Relaxed surfaces of Au6S2Al (P21/m)

Miller indices refer to the conventional cell with roughly a = 3.9 Å, b = 3.9 Å, c = 22.7 Å, beta = 90.8°. A slab's termination, or an adsorbate's site, needn't be the most stable one. Unless it was free, the lattice is the bulk crystal's, which may come from another functional.

A (001) slab (2 Al, 12 Au and 4 S atoms), relaxed in RPBE:
18
Lattice="3.9044 0 0 0 3.9926 0 0 0 34.8805" pbc="T T F"
S 1.335 0.998 6.738
Al 3.293 0.998 7.934
S 3.057 2.994 9.218
Au 3.734 2.994 11.54
Au 1.754 0.998 11.794
Au 1.66 2.994 13.944
Au 3.629 0.998 13.996
Au 1.662 0.998 16.289
Au 3.609 2.994 16.279
Au 3.622 0.998 18.601
Au 1.665 2.994 18.591
Au 1.667 0.998 20.937
Au 3.603 2.994 20.885
Au 1.573 2.994 23.087
Au 3.498 0.998 23.341
S 0.27 0.998 25.662
Al 0.034 2.994 26.946
S 1.992 2.994 28.142

A (001) slab with CO added as an adsorbate (4 Al, 24 Au, 1 C, 1 O and 8 S atoms), relaxed in RPBE with the first 30 atoms held:
38
Lattice="3.9044 3.9926 0 -3.9044 3.9926 0 0 0 34.8805" pbc="T T F"
S -2.569 4.991 5.488
S 1.335 4.991 5.488
Al -0.612 0.998 6.684
Al -0.612 4.991 6.684
S -0.847 2.994 7.968
S -0.847 6.987 7.968
Au -0.171 2.994 10.29
Au -0.171 6.987 10.29
Au -2.151 4.991 10.544
Au 1.754 4.991 10.544
Au -0.276 0.998 12.746
Au -2.245 2.994 12.694
Au 1.66 2.994 12.694
Au -0.276 4.991 12.746
Au -0.295 2.994 15.029
Au -2.242 4.991 15.039
Au 1.662 4.991 15.039
Au -0.295 6.987 15.029
Au -2.239 2.994 17.341
Au 1.665 2.994 17.341
Au -0.282 0.998 17.351
Au -0.282 4.991 17.351
Au -0.302 2.994 19.635
Au -0.302 6.987 19.635
Au -2.237 4.991 19.687
Au 1.667 4.991 19.687
Au -2.331 2.994 21.837
Au 1.573 2.994 21.837
Au -0.407 0.998 22.091
Au -0.407 4.991 22.091
S 0.778 1.776 24.143
S 0.777 5.768 24.144
Al -3.26 3.769 25.489
Al 0.644 3.768 25.49
S -1.306 3.747 26.649
S 2.599 3.75 26.65
C 1.236 1.711 30.372
O -1.749 5.6 31.038

A (001) slab (4 Al, 24 Au and 8 S atoms), relaxed in RPBE with the first 30 atoms held:
36
Lattice="3.9044 3.9926 0 -3.9044 3.9926 0 0 0 34.8805" pbc="T T F"
S -2.569 4.991 5.488
S 1.335 4.991 5.488
Al -0.612 0.998 6.684
Al -0.612 4.991 6.684
S -0.847 2.994 7.968
S -0.847 6.987 7.968
Au -0.171 2.994 10.29
Au -0.171 6.987 10.29
Au -2.151 4.991 10.544
Au 1.754 4.991 10.544
Au -0.276 0.998 12.746
Au -2.245 2.994 12.694
Au 1.66 2.994 12.694
Au -0.276 4.991 12.746
Au -0.295 2.994 15.029
Au -2.242 4.991 15.039
Au 1.662 4.991 15.039
Au -0.295 6.987 15.029
Au -2.239 2.994 17.341
Au 1.665 2.994 17.341
Au -0.282 0.998 17.351
Au -0.282 4.991 17.351
Au -0.302 2.994 19.635
Au -0.302 6.987 19.635
Au -2.237 4.991 19.687
Au 1.667 4.991 19.687
Au -2.331 2.994 21.837
Au 1.573 2.994 21.837
Au -0.407 0.998 22.091
Au -0.407 4.991 22.091
S 0.778 1.776 24.143
S 0.777 5.768 24.144
Al -3.26 3.769 25.489
Al 0.644 3.768 25.49
S -1.306 3.747 26.649
S 2.599 3.75 26.65

A (001) slab with CO2H added as an adsorbate (4 Al, 24 Au, 1 C, 1 H, 2 O and 8 S atoms), relaxed in RPBE with the first 30 atoms held:
40
Lattice="3.9044 3.9926 0 -3.9044 3.9926 0 0 0 34.8805" pbc="T T F"
S -2.569 4.991 5.488
S 1.335 4.991 5.488
Al -0.612 0.998 6.684
Al -0.612 4.991 6.684
S -0.847 2.994 7.968
S -0.847 6.987 7.968
Au -0.171 2.994 10.29
Au -0.171 6.987 10.29
Au -2.151 4.991 10.544
Au 1.754 4.991 10.544
Au -0.276 0.998 12.746
Au -2.245 2.994 12.694
Au 1.66 2.994 12.694
Au -0.276 4.991 12.746
Au -0.295 2.994 15.029
Au -2.242 4.991 15.039
Au 1.662 4.991 15.039
Au -0.295 6.987 15.029
Au -2.239 2.994 17.341
Au 1.665 2.994 17.341
Au -0.282 0.998 17.351
Au -0.282 4.991 17.351
Au -0.302 2.994 19.635
Au -0.302 6.987 19.635
Au -2.237 4.991 19.687
Au 1.667 4.991 19.687
Au -2.331 2.994 21.837
Au 1.573 2.994 21.837
Au -0.407 0.998 22.091
Au -0.407 4.991 22.091
S -0.228 0.984 24.592
S -0.242 4.986 24.596
Al -0.117 2.981 25.796
Al -0.463 6.979 25.794
S -2.237 3.226 27.004
S 1.665 2.999 27.146
C 1.579 6.212 28.521
O -1.083 1.84 28.899
O 0.552 6.003 29.124
H -1.19 1.293 29.704

A (001) slab (4 Al, 24 Au and 8 S atoms), relaxed in RPBE with the first 30 atoms held:
36
Lattice="3.9044 3.9926 0 -3.9044 3.9926 0 0 0 34.8805" pbc="T T F"
S -2.569 4.991 5.488
S 1.335 4.991 5.488
Al -0.612 0.998 6.684
Al -0.612 4.991 6.684
S -0.847 2.994 7.968
S -0.847 6.987 7.968
Au -0.171 2.994 10.29
Au -0.171 6.987 10.29
Au -2.151 4.991 10.544
Au 1.754 4.991 10.544
Au -0.276 0.998 12.746
Au -2.245 2.994 12.694
Au 1.66 2.994 12.694
Au -0.276 4.991 12.746
Au -0.295 2.994 15.029
Au -2.242 4.991 15.039
Au 1.662 4.991 15.039
Au -0.295 6.987 15.029
Au -2.239 2.994 17.341
Au 1.665 2.994 17.341
Au -0.282 0.998 17.351
Au -0.282 4.991 17.351
Au -0.302 2.994 19.635
Au -0.302 6.987 19.635
Au -2.237 4.991 19.687
Au 1.667 4.991 19.687
Au -2.331 2.994 21.837
Au 1.573 2.994 21.837
Au -0.407 0.998 22.091
Au -0.407 4.991 22.091
S 0.225 1.002 24.426
S 0.226 4.995 24.426
Al -0.007 2.999 25.709
Al -0.009 6.991 25.709
S -1.955 2.998 26.905
S 1.949 2.994 26.907
